Relaxed structures from a DFT study of an O vacancy in amorphous In-Ga oxide (In:Ga = 1:1)

They can include metastable forms and reference structures, such as a clean host or a free molecule. Learned potentials proposed many of the starting structures, and made any amorphous part.

A periodic cell (Ga36In36O107, charge +2), relaxed in r2SCAN:
179
Lattice="13.2129 0 0 0 13.2129 0 0 0 13.2129" pbc="T T T"
In 5.679 5.859 0.002
O 13.085 3.227 0.078
O 2.727 7.874 0.139
O 11.779 11.522 0.143
In 8.144 8.448 0.181
O 5.753 0.137 0.273
Ga 13.021 5.073 0.277
O 8.948 12.175 0.301
Ga 12.792 13.091 0.407
O 2.813 0.98 0.647
In 4.66 2.133 0.557
O 6.311 3.615 0.614
O 11.299 1.056 0.654
O 10.075 7.564 0.775
Ga 2.827 6.207 0.926
In 10.03 5.472 1.002
In 13.122 10.097 1.014
In 3.316 9.578 1.106
O 1.001 11.956 1.059
O 6.75 7.27 1.265
O 1.187 5.64 1.464
Ga 6.882 0.245 1.69
O 8.383 1.448 1.699
O 3.448 3.459 1.729
Ga 2.543 12.678 1.745
In 11.968 2.695 1.814
O 8.966 9.722 1.842
O 11.761 4.758 1.884
O 4.474 6 1.868
Ga 9.223 11.532 1.973
O 3.807 11.386 2.076
O 0.177 1.09 2.165
O 8.454 5.038 2.256
Ga 10.312 8.566 2.337
O 1.421 9.346 2.276
In 7.379 3.26 2.399
O 5.788 1.486 2.603
In 1.995 2.209 2.6
Ga 5.523 7.422 2.65
O 4.368 8.786 2.723
O 11.828 9.538 2.663
O 7.688 12.296 2.901
O 10.491 12.342 3.144
Ga 4.16 4.382 3.19
Ga 1.016 5.271 3.265
O 2.716 0.373 3.363
O 0.563 3.501 3.543
O 10 7.272 3.557
In 9.165 0.8 3.715
O 10.925 2.078 3.671
O 5.959 4.234 3.681
In 4.622 10.56 3.813
In 12.405 0.518 3.898
O 2.791 5.49 3.871
In 8.206 6.256 3.901
O 0.001 6.575 4.011
In 0.673 8.614 4.08
In 4.546 0.973 4.229
O 3.457 2.828 4.286
O 8.418 2.763 4.302
O 6.344 7.072 4.276
O 6.475 9.783 4.386
In 11.266 10.633 4.425
In 11.35 6.282 4.842
O 12.719 12.002 4.901
O 9.328 10.379 4.962
In 7.443 11.518 5.03
O 5.274 12.371 5.056
Ga 10.188 3.28 5.188
O 9.465 5.14 5.168
O 2.283 7.708 5.254
O 12.044 8.765 5.273
O 0.098 1.458 5.533
Ga 0.251 3.296 5.527
In 6.763 3.473 5.465
O 11.845 4.252 5.542
O 8.514 13.189 5.527
Ga 6.481 8.446 5.68
O 1.221 10.129 5.665
Ga 2.718 5.958 5.755
O 4.046 10.183 5.774
O 5.181 2.13 6.041
O 8.281 7.844 6.043
Ga 3.542 3.241 6.104
O 1.788 4.218 6.052
O 4.382 4.968 6.246
Ga 0.819 11.82 6.235
Ga 2.632 9.155 6.3
O 10.373 1.849 6.456
Ga 8.982 9.502 6.524
O 2.488 12.628 6.571
Ga 4.251 11.83 6.679
O 7.152 5.039 6.812
O 7.576 2.183 6.946
O 7.332 10.291 6.901
O 11.148 6.733 6.963
O 5.415 7.748 7.094
Ga 11.907 8.453 7.097
Ga 8.925 0.729 7.218
In 8.988 6.225 7.209
In 12.191 1.136 7.354
Ga 5.57 5.886 7.388
O 10.526 9.667 7.54
Ga 6.008 1.272 7.625
O 13.119 3.122 7.648
O 2.463 6.153 7.608
O 2.931 2.506 7.734
O 13.131 12.469 7.698
O 4.571 0.154 7.794
O 9.761 4.407 7.849
Ga 2.796 0.688 7.963
In 11.756 4.693 7.985
O 2.857 8.767 8.055
O 10.292 12.852 8.136
O 0.074 8.63 8.227
O 7.266 13.085 8.169
O 4.606 10.862 8.342
In 1.71 4.207 8.359
In 8.031 3.481 8.523
Ga 1.482 7.412 8.483
Ga 4.67 8.931 8.586
O 0.2 5.7 8.83
Ga 10.38 11.114 8.771
In 6.807 11.101 8.877
O 8.974 1.667 9.084
O 5.904 5.384 9.136
O 8.328 6.967 9.062
O 6.155 2.319 9.26
O 2.157 0.033 9.541
O 8.792 10.546 9.496
O 12.2 1.08 9.55
O 6.297 9.105 9.571
Ga 10.402 0.868 9.894
O 3.084 4.721 9.934
In 0.104 12.466 9.873
In 3.162 11.191 10.04
O 11.633 11.01 10.147
In 4.913 3.755 10.185
In 7.422 0.636 10.291
O 11.685 4.387 10.307
O 1.408 7.555 10.332
O 8.462 4.295 10.394
Ga 7.373 5.923 10.353
In 8.403 8.65 10.353
O 3.899 9.199 10.423
In 13.101 9.169 10.447
O 1.182 10.768 10.378
O 11.773 7.49 10.524
Ga 12.817 5.953 10.622
O 6.284 12.17 10.734
O 1.443 2.715 10.818
O 9.51 12.957 11.05
Ga 10.121 4.011 11.185
O 10.575 2.188 11.375
In 12.699 2.372 11.388
In 3.136 7.304 11.362
Ga 5.553 9.129 11.488
In 2.436 0.961 11.648
Ga 2.344 4.171 11.574
O 6.281 4.714 11.551
O 3.601 12.441 11.644
O 3.929 2.634 11.795
O 8.055 6.936 11.757
O 5.187 7.322 11.774
O 0.299 0.385 11.919
O 0.845 5.337 11.872
O 9.901 9.129 11.891
O 7.701 1.771 12.009
O 7.267 9.622 11.977
In 10.222 11.182 11.986
Ga 7.524 3.552 12.323
Ga 11.222 7.809 12.336
Ga 5.269 12.002 12.313
O 3.445 5.362 12.591
O 11.553 5.923 12.648
O 12.742 8.859 12.611
O 4.791 10.268 12.838
O 9.257 4.053 12.868
In 9.448 0.98 12.962

A periodic cell (Ga36In36O107, charge +2), relaxed in HSE06:
179
Lattice="13.2129 0 0 0 13.2129 0 0 0 13.2129" pbc="T T T"
O 13.054 3.22 0.07
O 11.79 11.496 0.108
O 2.723 7.887 0.175
In 8.145 8.433 0.164
O 5.75 0.142 0.288
Ga 13.027 5.058 0.283
O 8.964 12.14 0.302
Ga 12.782 13.058 0.373
O 2.821 0.963 0.643
O 11.312 1.032 0.646
In 4.65 2.127 0.553
O 6.313 3.57 0.627
O 10.062 7.544 0.774
Ga 2.829 6.195 0.908
In 10.044 5.456 0.974
In 13.111 10.094 1.034
In 3.322 9.579 1.138
O 0.969 11.969 1.1
O 6.76 7.241 1.229
O 1.199 5.624 1.464
Ga 6.866 0.24 1.713
O 8.382 1.419 1.713
O 3.458 3.444 1.742
In 11.966 2.672 1.802
O 4.482 5.995 1.838
O 8.928 9.684 1.842
Ga 2.525 12.689 1.764
O 11.747 4.723 1.865
Ga 9.173 11.496 1.982
O 3.761 11.372 2.12
O 0.192 1.131 2.201
O 8.48 4.989 2.23
Ga 10.289 8.549 2.336
O 1.4 9.344 2.297
In 7.377 3.233 2.406
O 5.792 1.48 2.629
In 2.003 2.226 2.626
Ga 5.543 7.406 2.612
O 11.784 9.548 2.643
O 4.43 8.799 2.708
O 7.649 12.263 2.9
O 10.446 12.314 3.129
Ga 4.175 4.373 3.193
Ga 1.043 5.29 3.272
O 2.731 0.4 3.364
O 0.593 3.528 3.556
O 10.008 7.247 3.556
In 9.178 0.778 3.709
O 10.931 2.046 3.671
O 5.975 4.222 3.69
In 4.636 10.558 3.828
In 12.443 0.547 3.921
O 2.82 5.502 3.87
In 8.235 6.203 3.855
O 0.001 6.578 4.013
In 0.67 8.616 4.101
In 4.554 0.981 4.242
O 6.399 7.055 4.22
O 8.43 2.749 4.302
O 3.475 2.836 4.295
In 11.256 10.649 4.4
O 6.462 9.782 4.455
In 11.352 6.262 4.839
O 12.714 12.011 4.879
O 9.332 10.373 4.956
In 7.451 11.517 5.054
O 5.269 12.377 5.054
Ga 10.192 3.261 5.187
O 9.451 5.131 5.17
O 2.285 7.72 5.251
O 12.047 8.794 5.261
Ga 0.251 3.324 5.517
In 6.787 3.465 5.47
O 11.832 4.245 5.505
O 8.522 13.189 5.519
O 0.103 1.489 5.55
Ga 6.492 8.373 5.644
O 1.196 10.126 5.697
Ga 2.721 5.972 5.756
O 4.005 10.211 5.761
O 5.196 2.153 6.046
O 1.79 4.238 6.037
Ga 3.552 3.256 6.106
O 8.278 7.861 6.075
Ga 0.805 11.827 6.231
O 4.37 4.987 6.274
Ga 2.622 9.164 6.307
O 10.38 1.844 6.471
Ga 8.98 9.521 6.529
O 2.474 12.627 6.572
Ga 4.241 11.843 6.672
O 7.149 5.014 6.839
O 7.586 2.17 6.946
O 11.153 6.738 6.939
O 7.398 10.39 6.94
O 5.435 7.74 7.08
Ga 11.907 8.463 7.08
Ga 8.928 0.712 7.22
In 8.987 6.228 7.201
In 12.204 1.178 7.362
Ga 5.575 5.882 7.41
O 10.525 9.667 7.54
Ga 6.008 1.282 7.633
O 13.103 3.167 7.643
O 2.415 6.161 7.598
O 2.889 2.503 7.693
O 13.117 12.504 7.678
O 4.562 0.175 7.767
O 9.774 4.424 7.837
Ga 2.787 0.693 7.949
In 11.753 4.722 8.017
O 2.88 8.749 8.048
O 0.064 8.617 8.226
O 10.268 12.836 8.16
O 7.26 13.106 8.192
In 1.703 4.227 8.325
O 4.604 10.886 8.337
In 8.064 3.464 8.498
Ga 1.475 7.421 8.499
Ga 4.677 8.963 8.582
Ga 10.375 11.096 8.781
O 0.194 5.699 8.871
In 6.827 11.119 8.894
O 8.982 1.663 9.097
O 8.338 6.968 9.051
O 5.883 5.41 9.164
O 6.159 2.332 9.257
O 2.152 0.038 9.527
O 12.198 1.075 9.544
O 8.799 10.53 9.529
O 6.293 9.129 9.565
In 0.106 12.464 9.843
Ga 10.403 0.837 9.889
O 3.08 4.642 9.893
In 3.158 11.216 10.026
O 11.643 11.006 10.139
In 4.925 3.752 10.199
In 7.422 0.658 10.292
O 11.646 4.401 10.309
Ga 7.387 5.908 10.329
O 1.428 7.589 10.339
O 1.182 10.771 10.327
O 8.45 4.285 10.354
In 8.386 8.643 10.352
O 3.905 9.247 10.425
In 13.105 9.177 10.448
O 11.789 7.506 10.542
Ga 12.778 5.94 10.653
O 6.303 12.191 10.745
O 1.437 2.693 10.883
O 9.528 12.942 11.066
Ga 10.09 3.962 11.153
O 10.587 2.166 11.375
In 12.697 2.338 11.406
In 3.122 7.39 11.395
Ga 2.333 4.186 11.544
Ga 5.548 9.16 11.495
O 6.294 4.702 11.569
O 3.615 12.464 11.611
In 2.442 0.963 11.655
O 8.019 6.947 11.726
O 3.951 2.625 11.796
O 5.152 7.365 11.79
O 0.302 0.362 11.906
O 0.836 5.329 11.868
O 9.894 9.117 11.899
O 7.739 1.767 12.01
O 7.263 9.613 11.982
In 10.222 11.16 11.98
Ga 11.239 7.826 12.347
Ga 5.267 12.023 12.311
Ga 7.515 3.534 12.357
O 3.432 5.385 12.554
O 12.751 8.88 12.616
O 11.591 5.952 12.665
O 9.248 4.08 12.83
O 4.781 10.296 12.847
In 9.455 0.93 12.967
In 5.668 5.883 13.174

A periodic cell (Ga36In36O107, charge +2), relaxed in r2SCAN:
179
Lattice="13.2129 0 0 0 13.2129 0 0 0 13.2129" pbc="T T T"
O 2.713 7.858 0.136
O 11.747 11.585 0.146
O 5.745 0.129 0.246
O 12.943 3.366 0.193
Ga 13.191 5.17 0.158
In 8.104 8.478 0.185
O 8.914 12.186 0.317
Ga 12.754 13.156 0.458
In 4.662 2.144 0.561
O 6.302 3.652 0.581
O 2.809 0.99 0.653
O 11.281 1.131 0.747
O 9.98 7.59 0.813
Ga 2.862 6.206 0.945
In 13.052 10.14 1.039
In 3.264 9.581 1.105
O 0.936 12.002 1.129
In 9.987 5.509 1.206
O 6.627 7.363 1.174
O 1.205 5.647 1.486
Ga 6.867 0.259 1.666
O 8.354 1.47 1.697
O 3.438 3.471 1.735
Ga 2.518 12.692 1.755
In 11.922 2.799 1.946
O 4.48 5.992 1.883
O 8.863 9.731 1.878
Ga 9.178 11.525 1.985
O 3.779 11.395 2.06
O 0.166 1.169 2.182
O 8.263 5.162 2.309
O 1.365 9.351 2.262
In 7.364 3.294 2.387
Ga 10.193 8.568 2.405
O 11.391 4.738 2.516
O 5.746 1.495 2.56
In 1.997 2.224 2.61
Ga 5.495 7.458 2.631
O 11.722 9.551 2.634
O 4.301 8.797 2.728
O 7.659 12.331 2.909
O 10.461 12.333 3.132
Ga 4.17 4.387 3.196
Ga 1.067 5.295 3.304
O 2.702 0.383 3.371
O 0.577 3.528 3.562
O 9.89 7.251 3.602
In 9.131 0.767 3.703
O 10.912 2.002 3.75
O 5.939 4.2 3.701
In 4.615 10.576 3.792
In 12.438 0.509 3.9
O 2.822 5.498 3.902
O 0.025 6.584 4.035
In 8.09 6.201 4.111
In 0.665 8.635 4.095
In 4.542 0.984 4.22
O 8.387 2.707 4.281
O 3.452 2.827 4.305
O 6.252 7.147 4.275
O 6.477 9.824 4.349
In 11.241 10.664 4.41
In 11.322 5.968 4.489
O 12.723 12.002 4.897
O 9.305 10.43 4.983
In 7.417 11.546 5.045
O 9.511 5.003 5.147
O 5.249 12.387 5.051
Ga 10.178 3.185 5.181
O 2.283 7.706 5.264
O 12.097 8.91 5.258
Ga 0.304 3.251 5.543
In 6.784 3.442 5.47
O 8.471 0.013 5.554
O 0.132 1.424 5.554
O 11.877 4.153 5.583
O 1.312 10.181 5.601
Ga 6.435 8.509 5.682
Ga 2.736 5.966 5.786
O 4.127 10.159 5.785
O 8.244 7.861 6.026
O 5.199 2.114 6.057
Ga 3.567 3.231 6.125
O 1.809 4.212 6.074
Ga 0.824 11.825 6.23
O 4.375 4.959 6.292
Ga 2.672 9.169 6.267
O 7.19 5.312 6.352
O 10.362 1.854 6.534
Ga 8.954 9.505 6.512
O 2.494 12.627 6.588
Ga 4.251 11.832 6.681
O 11.146 6.685 6.791
O 7.278 10.268 6.889
O 7.579 2.264 7.022
Ga 11.866 8.398 7.004
O 5.396 7.747 7.118
In 9.028 6.252 7.181
Ga 8.928 0.713 7.258
Ga 5.68 5.887 7.274
In 12.197 1.124 7.38
O 10.485 9.604 7.548
O 2.433 6.172 7.628
Ga 6.026 1.26 7.653
O 13.139 3.095 7.681
O 13.134 12.453 7.704
O 4.58 0.146 7.808
O 2.95 2.502 7.758
In 11.76 4.707 7.785
Ga 2.805 0.681 7.982
O 9.746 4.475 7.969
O 2.82 8.805 8.037
O 10.298 12.827 8.145
O 13.193 8.595 8.218
O 7.28 13.076 8.16
In 1.717 4.213 8.358
Ga 1.454 7.472 8.436
O 4.58 10.862 8.352
Ga 4.641 8.93 8.586
In 8.069 3.461 8.651
O 0.147 5.664 8.768
Ga 10.368 11.081 8.755
O 6.237 5.074 8.896
In 6.781 11.097 8.873
O 8.335 6.978 9.049
O 8.98 1.631 9.125
O 6.173 2.203 9.337
O 8.768 10.545 9.485
O 2.14 0.036 9.558
O 12.203 1.071 9.581
O 6.267 9.102 9.569
Ga 10.415 0.864 9.943
O 3.163 4.696 9.905
In 0.085 12.457 9.882
In 3.127 11.182 10.041
In 4.977 3.707 10.134
O 11.611 10.983 10.145
In 7.431 0.599 10.35
Ga 7.475 5.894 10.347
O 1.347 7.542 10.294
In 8.386 8.66 10.358
O 3.852 9.19 10.411
In 13.018 9.165 10.447
O 1.145 10.749 10.379
O 8.55 4.279 10.519
Ga 12.885 5.962 10.545
O 11.787 4.37 10.551
O 11.75 7.417 10.636
O 6.259 12.152 10.733
O 1.451 2.727 10.912
O 9.502 12.95 11.079
Ga 10.191 4.017 11.346
O 10.58 2.169 11.432
In 3.078 7.31 11.352
In 12.698 2.421 11.453
O 6.297 4.732 11.484
Ga 5.523 9.107 11.472
Ga 2.469 4.136 11.568
In 2.423 0.946 11.672
O 5.145 7.293 11.681
O 3.569 12.418 11.658
O 3.948 2.643 11.788
O 0.954 5.377 11.802
O 8.036 6.953 11.752
O 9.891 9.129 11.905
O 0.276 0.432 11.973
O 7.722 1.792 12.035
O 7.233 9.631 11.961
In 10.202 11.179 12.003
Ga 7.559 3.583 12.327
Ga 5.245 11.977 12.314
Ga 11.212 7.804 12.437
O 3.475 5.358 12.609
O 12.709 8.906 12.623
O 4.754 10.242 12.827
In 9.456 0.991 13.01
O 9.28 4.085 12.998
O 11.609 5.987 12.995
In 5.677 5.875 13.168

A periodic cell (Ga36In36O107, charge +2), relaxed in HSE06:
179
Lattice="13.2129 0 0 0 13.2129 0 0 0 13.2129" pbc="T T T"
O 11.758 11.563 0.118
O 12.909 3.371 0.199
Ga 13.204 5.162 0.156
O 2.71 7.873 0.164
In 8.1 8.461 0.167
O 5.739 0.133 0.257
O 8.931 12.156 0.318
Ga 12.742 13.13 0.43
O 2.814 0.975 0.65
In 4.651 2.139 0.562
O 6.3 3.615 0.59
O 11.289 1.109 0.747
O 9.959 7.574 0.805
Ga 2.869 6.202 0.93
O 6.635 7.33 1.143
In 3.273 9.582 1.133
In 13.043 10.139 1.054
In 9.999 5.496 1.187
O 0.908 12.016 1.166
O 1.227 5.628 1.482
Ga 6.848 0.259 1.684
O 8.349 1.446 1.707
O 3.444 3.457 1.752
Ga 2.5 12.702 1.774
In 11.913 2.777 1.938
O 4.485 5.989 1.862
O 8.826 9.701 1.874
Ga 9.13 11.496 1.992
O 3.735 11.382 2.099
O 0.174 1.209 2.216
O 8.285 5.119 2.292
O 1.347 9.352 2.28
In 7.359 3.273 2.389
Ga 10.17 8.556 2.393
O 11.361 4.698 2.514
O 5.739 1.492 2.574
In 2.002 2.238 2.636
Ga 5.515 7.441 2.6
O 11.68 9.562 2.613
O 4.36 8.809 2.714
O 7.623 12.31 2.91
O 10.413 12.309 3.12
Ga 4.182 4.38 3.201
Ga 1.097 5.311 3.307
O 2.714 0.408 3.373
O 0.606 3.555 3.58
O 9.899 7.228 3.586
In 9.133 0.746 3.699
O 5.951 4.189 3.708
O 10.911 1.975 3.754
In 4.629 10.577 3.804
In 12.469 0.536 3.922
O 2.849 5.509 3.907
O 0.018 6.585 4.011
In 8.122 6.162 4.07
In 0.656 8.634 4.108
In 4.549 0.994 4.231
O 6.311 7.131 4.227
O 8.39 2.69 4.28
O 3.468 2.834 4.319
In 11.325 5.934 4.447
O 6.464 9.825 4.409
In 11.231 10.676 4.387
O 12.715 12.011 4.875
O 9.308 10.431 4.98
O 5.246 12.395 5.046
O 9.515 4.988 5.136
In 7.421 11.546 5.071
Ga 10.18 3.164 5.173
O 12.091 8.93 5.244
O 2.274 7.714 5.265
Ga 0.315 3.27 5.537
In 6.808 3.44 5.473
O 8.473 0.015 5.552
O 0.136 1.447 5.568
O 11.875 4.151 5.566
O 1.272 10.172 5.637
Ga 6.459 8.448 5.652
Ga 2.739 5.978 5.794
O 4.076 10.195 5.767
O 8.254 7.876 6.043
O 5.218 2.139 6.062
Ga 3.58 3.247 6.131
O 1.814 4.232 6.066
Ga 0.806 11.833 6.225
O 4.367 4.98 6.319
Ga 2.656 9.18 6.267
O 7.197 5.3 6.37
O 10.368 1.85 6.544
Ga 8.956 9.524 6.517
O 2.477 12.628 6.59
Ga 4.239 11.848 6.673
O 11.145 6.692 6.771
O 7.328 10.339 6.92
O 7.589 2.268 7.03
Ga 11.866 8.407 6.987
O 5.418 7.748 7.102
In 9.032 6.261 7.175
Ga 8.929 0.701 7.263
Ga 5.693 5.886 7.291
In 12.208 1.164 7.389
O 10.49 9.61 7.542
O 2.39 6.177 7.625
Ga 6.027 1.273 7.662
O 2.914 2.5 7.723
O 13.131 3.126 7.669
In 11.768 4.743 7.737
O 13.117 12.486 7.684
O 4.57 0.17 7.779
Ga 2.795 0.687 7.971
O 9.765 4.498 7.969
O 2.844 8.791 8.025
O 13.184 8.577 8.216
O 10.275 12.813 8.17
O 7.274 13.095 8.177
In 1.71 4.228 8.335
O 4.578 10.887 8.345
Ga 1.459 7.49 8.449
In 8.11 3.45 8.639
Ga 4.65 8.964 8.576
O 0.127 5.644 8.793
Ga 10.363 11.066 8.765
O 6.235 5.09 8.918
In 6.798 11.111 8.884
O 8.349 6.981 9.04
O 8.988 1.625 9.136
O 6.178 2.213 9.34
O 2.132 0.041 9.545
O 8.771 10.525 9.5
O 12.199 1.063 9.576
O 6.261 9.123 9.563
In 0.084 12.456 9.85
Ga 10.415 0.83 9.94
O 3.162 4.625 9.874
In 3.119 11.204 10.029
O 11.619 10.976 10.138
In 4.992 3.704 10.151
In 7.434 0.614 10.35
Ga 7.493 5.879 10.325
O 1.367 7.567 10.297
O 1.141 10.751 10.33
In 8.373 8.653 10.357
O 3.856 9.232 10.408
In 13.022 9.166 10.45
O 8.548 4.265 10.499
O 11.782 4.349 10.619
Ga 12.857 5.933 10.559
O 11.773 7.416 10.659
O 6.276 12.167 10.74
O 1.445 2.712 10.981
O 9.51 12.929 11.088
Ga 10.17 3.965 11.337
O 10.585 2.133 11.44
In 3.066 7.386 11.378
In 12.691 2.409 11.475
O 6.309 4.724 11.5
Ga 5.518 9.134 11.473
Ga 2.473 4.141 11.55
O 3.581 12.443 11.624
In 2.417 0.945 11.684
O 8.006 6.961 11.72
O 5.112 7.329 11.692
O 3.957 2.649 11.798
O 0.952 5.374 11.797
O 9.892 9.118 11.906
O 0.274 0.42 11.966
O 7.752 1.786 12.035
O 7.23 9.619 11.962
In 10.206 11.159 12.002
Ga 5.241 11.996 12.308
Ga 7.552 3.567 12.352
Ga 11.228 7.814 12.448
O 3.471 5.38 12.584
O 12.714 8.927 12.625
O 4.745 10.266 12.831
In 9.459 0.947 13.016
O 9.272 4.096 12.98
O 11.643 6.024 13.047
In 5.662 5.889 13.132

A periodic cell (Ga36In36O107), relaxed in r2SCAN:
179
Lattice="13.2129 0 0 0 13.2129 0 0 0 13.2129" pbc="T T T"
O 2.767 7.888 0.138
O 5.756 0.183 0.213
Ga 13.197 5.121 0.238
In 8.127 8.379 0.176
O 1.919 11.014 0.155
O 13.049 3.296 0.318
O 8.913 12.11 0.266
Ga 12.566 13.094 0.33
In 4.649 2.098 0.527
O 2.707 0.964 0.588
O 6.299 3.618 0.587
O 10.016 7.543 0.825
O 11.31 1.135 0.868
Ga 2.865 6.256 0.96
In 13.153 10.191 0.969
In 10.023 5.462 1.234
O 6.674 7.253 1.179
In 3.15 9.627 1.214
O 1.224 5.688 1.526
Ga 2.365 12.544 1.527
Ga 6.767 0.222 1.735
O 8.312 1.367 1.734
O 3.471 3.466 1.695
O 0.437 12.467 1.75
O 4.47 5.991 1.896
O 8.762 9.61 1.871
Ga 8.961 11.419 1.952
O 3.794 11.493 2.113
In 12.062 2.765 2.171
O 8.3 5.079 2.317
In 1.933 2.276 2.383
In 7.354 3.233 2.397
Ga 10.198 8.573 2.407
O 1.318 9.409 2.4
O 11.469 4.762 2.524
O 11.697 9.603 2.526
O 5.637 1.47 2.556
Ga 5.513 7.439 2.598
O 4.428 8.863 2.659
O 7.413 12.13 2.846
O 10.273 12.248 2.971
Ga 4.156 4.352 3.205
O 2.488 0.373 3.279
Ga 1.101 5.362 3.351
O 0.61 3.604 3.584
O 9.899 7.215 3.57
In 0.151 0.451 3.656
In 9.309 0.774 3.666
O 5.931 4.189 3.685
O 10.935 2.072 3.82
In 4.705 10.646 3.754
O 2.862 5.511 3.926
In 8.116 6.145 4.086
O 0.033 6.623 4.086
In 4.383 0.931 4.186
O 6.289 7.113 4.23
In 0.61 8.671 4.176
In 11.284 10.82 4.244
O 8.356 2.677 4.266
O 3.418 2.812 4.293
In 11.338 5.961 4.484
O 6.46 9.827 4.51
O 9.359 10.4 4.822
O 12.838 12.058 4.807
In 7.472 11.568 5.07
O 5.265 12.441 5.059
Ga 10.199 3.18 5.181
O 9.534 4.99 5.159
O 11.98 8.967 5.196
O 2.297 7.701 5.271
O 8.568 0.027 5.494
Ga 0.342 3.254 5.548
In 6.768 3.413 5.451
O 0.259 1.428 5.576
O 11.915 4.171 5.596
O 3.884 10.307 5.609
Ga 6.463 8.4 5.659
Ga 2.758 5.973 5.822
O 1.128 10.058 5.84
O 5.181 2.103 6.046
O 8.285 7.856 5.988
Ga 3.571 3.225 6.131
O 1.839 4.223 6.092
O 4.392 4.961 6.304
Ga 2.663 9.173 6.272
Ga 0.797 11.792 6.27
O 7.214 5.291 6.351
Ga 9.072 9.502 6.368
O 10.363 1.906 6.592
O 2.453 12.64 6.617
Ga 4.245 11.847 6.666
O 11.176 6.71 6.763
O 7.58 10.418 6.925
O 7.574 2.277 7.015
Ga 11.903 8.44 6.956
O 5.438 7.738 7.092
Ga 8.929 0.727 7.229
In 9.057 6.273 7.17
In 12.222 1.135 7.329
Ga 5.706 5.891 7.27
O 10.502 9.592 7.535
Ga 5.992 1.263 7.646
O 13.156 3.098 7.673
O 2.417 6.166 7.657
O 13.019 12.408 7.675
O 4.546 0.152 7.842
O 3.005 2.534 7.801
In 11.793 4.722 7.756
Ga 2.782 0.679 8.039
O 9.78 4.53 8.01
O 2.867 8.783 8.026
O 4.917 10.784 8.039
O 7.297 13.132 8.115
O 13.177 8.547 8.239
O 10.245 12.822 8.154
In 1.725 4.196 8.39
Ga 1.485 7.497 8.471
In 8.091 3.487 8.613
Ga 4.61 9.065 8.632
Ga 10.352 11.069 8.714
O 0.148 5.623 8.823
In 6.862 11.113 8.824
O 6.244 5.075 8.897
O 8.314 6.976 9.032
O 9.012 1.68 9.133
O 6.175 2.222 9.329
O 1.883 0.342 9.557
O 12.194 1.087 9.559
O 6.25 9.109 9.616
O 8.817 10.557 9.614
In 0.086 12.446 9.815
Ga 10.433 0.866 9.932
O 3.176 4.766 9.953
In 4.966 3.713 10.112
O 11.6 10.958 10.09
In 7.491 0.663 10.308
Ga 7.476 5.869 10.337
O 1.35 7.532 10.323
In 8.379 8.635 10.364
O 1.071 10.709 10.363
O 8.551 4.257 10.513
O 3.804 9.139 10.462
In 12.937 9.135 10.451
O 11.798 4.335 10.628
Ga 12.893 5.93 10.594
O 11.73 7.36 10.662
O 6.444 12.17 10.701
O 1.41 2.827 10.907
O 9.524 12.98 11.086
In 3.108 7.23 11.347
Ga 10.179 3.988 11.369
In 2.799 10.783 11.411
O 10.589 2.143 11.502
In 12.693 2.427 11.491
O 6.293 4.705 11.483
Ga 5.544 9.096 11.459
O 3.706 12.645 11.46
In 2.392 1.021 11.553
Ga 2.469 4.167 11.601
O 8.063 6.912 11.732
O 5.175 7.279 11.721
O 3.924 2.679 11.781
O 0.956 5.393 11.879
O 9.902 9.062 11.904
In 10.111 11.125 11.898
O 0.258 0.439 11.987
O 7.239 9.585 12.016
O 7.748 1.784 12.051
Ga 5.338 12.116 12.166
Ga 7.556 3.566 12.334
Ga 11.232 7.758 12.478
O 3.484 5.363 12.648
O 12.738 8.83 12.645
O 4.685 10.397 12.613
O 9.259 4.088 13.006
O 11.624 5.917 13.014
In 9.457 0.939 13.059
O 11.796 11.494 13.124
In 5.666 5.82 13.183
